Relaxed surfaces of VScTe2 (P-3m1)

Miller indices refer to the conventional cell with roughly a = 4.1 Å, c = 6.5 Å. A slab's termination, or an adsorbate's site, needn't be the most stable one. Unless it was free, the lattice is the bulk crystal's, which may come from another functional.

A (10-11) slab (8 Sc, 16 Te and 8 V atoms, net moment 10.6 μB), relaxed in r2SCAN+rVV10:
32
Lattice="7.6949 0 0 -2.2187 7.9603 0 0 0 27.435" pbc="T T F"
Te 4.008 3.223 8.648
Te 2.854 7.242 8.691
Te 0.077 2.315 8.993
Te -0.902 6.005 9.024
Sc 1.6 4.672 9.203
Sc 2.508 0.741 9.297
V 5.163 7.851 9.967
V 5.419 1.568 10.448
V 4.304 5.414 10.457
Te 3.184 0.917 12.023
Sc 0.498 2.087 11.969
Te 1.924 4.795 11.976
Sc -0.683 6.427 11.977
Te 5.731 3.744 12.328
Te 4.418 7.65 12.502
V 3.373 3.13 13.705
V 2.033 6.956 13.73
Te 0.988 2.436 14.933
Te -0.325 6.341 15.107
Te 4.441 1.208 15.412
Sc 7.126 0.038 15.466
Sc 6.089 3.659 15.458
Te 3.482 5.29 15.459
V 2.205 0.557 16.987
V 1.102 4.672 16.978
V 0.243 2.234 17.468
Sc 5.117 1.384 18.138
Sc 3.806 5.413 18.232
Te 6.308 4.08 18.411
Te 5.328 7.77 18.442
Te 2.551 2.843 18.744
Te 1.398 6.863 18.787

A (10-11) slab (4 Sc, 8 Te and 4 V atoms, net moment 11.9 μB), relaxed in r2SCAN+rVV10 with the first 8 atoms held:
16
Lattice="4.1319 0 0 2.0659 7.4124 0 0 0 26.076" pbc="T T F"
Te 2.066 1.481 10.584
Sc 2.066 6.8 10.792
Te 4.132 4.706 11
V 4.132 2.23 12.359
Te 2.066 7.166 13.717
Sc 4.132 5.073 13.925
Te 2.066 2.979 14.133
V 2.066 0.503 15.492
Te 4.132 3.056 7.334
Sc 2.066 1.048 7.817
Te 2.066 6.452 7.859
V 2.066 3.949 9.11
Te 4.132 5.416 16.813
Sc 2.066 3.319 17.01
Te 4.132 1.281 17.438
V 2.066 5.999 18.382

A (20-21) slab (12 Sc, 24 Te and 12 V atoms, net moment 35.1 μB), relaxed in r2SCAN+rVV10:
48
Lattice="8.2637 0 0 2.0659 13.467 0 0 0 25.249" pbc="T T F"
Te 2.036 5.244 7.625
Te 6.232 5.236 7.627
Sc 4.134 3.405 8.409
Sc 8.276 3.17 8.526
Te 2.267 1.248 8.659
Te 6.01 1.243 8.671
V 8.265 6.309 9.232
Te 2.059 11.223 9.197
Te 6.199 11.192 9.164
V 4.129 6.31 9.304
V 8.276 0.485 9.76
Sc 4.172 9.392 10.126
Sc 8.218 9.443 10.295
V 8.168 12.465 10.739
Te 6.209 7.436 10.846
Te 2.05 7.486 10.819
V 4.216 12.411 10.784
Te 4.133 4.092 11.127
Te 8.267 4.285 11.136
Sc 1.904 2.079 11.528
Sc 6.372 2.076 11.532
Te 0.007 0.037 12.408
Te 4.124 0.188 12.368
V 2.104 5.326 12.613
V 6.159 5.289 12.636
Te 8.257 10.577 12.841
Te 4.14 10.426 12.881
Sc 1.892 8.539 13.717
Sc 6.36 8.536 13.721
Te 8.26 6.33 14.113
Te 4.131 6.522 14.122
Te 6.213 3.129 14.43
Te 2.055 3.179 14.403
V 2.162 11.616 14.51
V 6.114 11.671 14.465
Sc 8.31 1.172 14.954
Sc 4.092 1.223 15.123
V 8.251 10.13 15.489
V 4.134 4.305 15.945
V 8.262 4.305 16.017
Te 4.131 12.89 16.085
Te 8.27 12.859 16.052
Te 2.254 9.372 16.578
Te 5.996 9.367 16.59
Sc 8.251 7.445 16.723
Sc 4.13 7.21 16.84
Te 2.032 5.379 17.622
Te 6.228 5.371 17.624
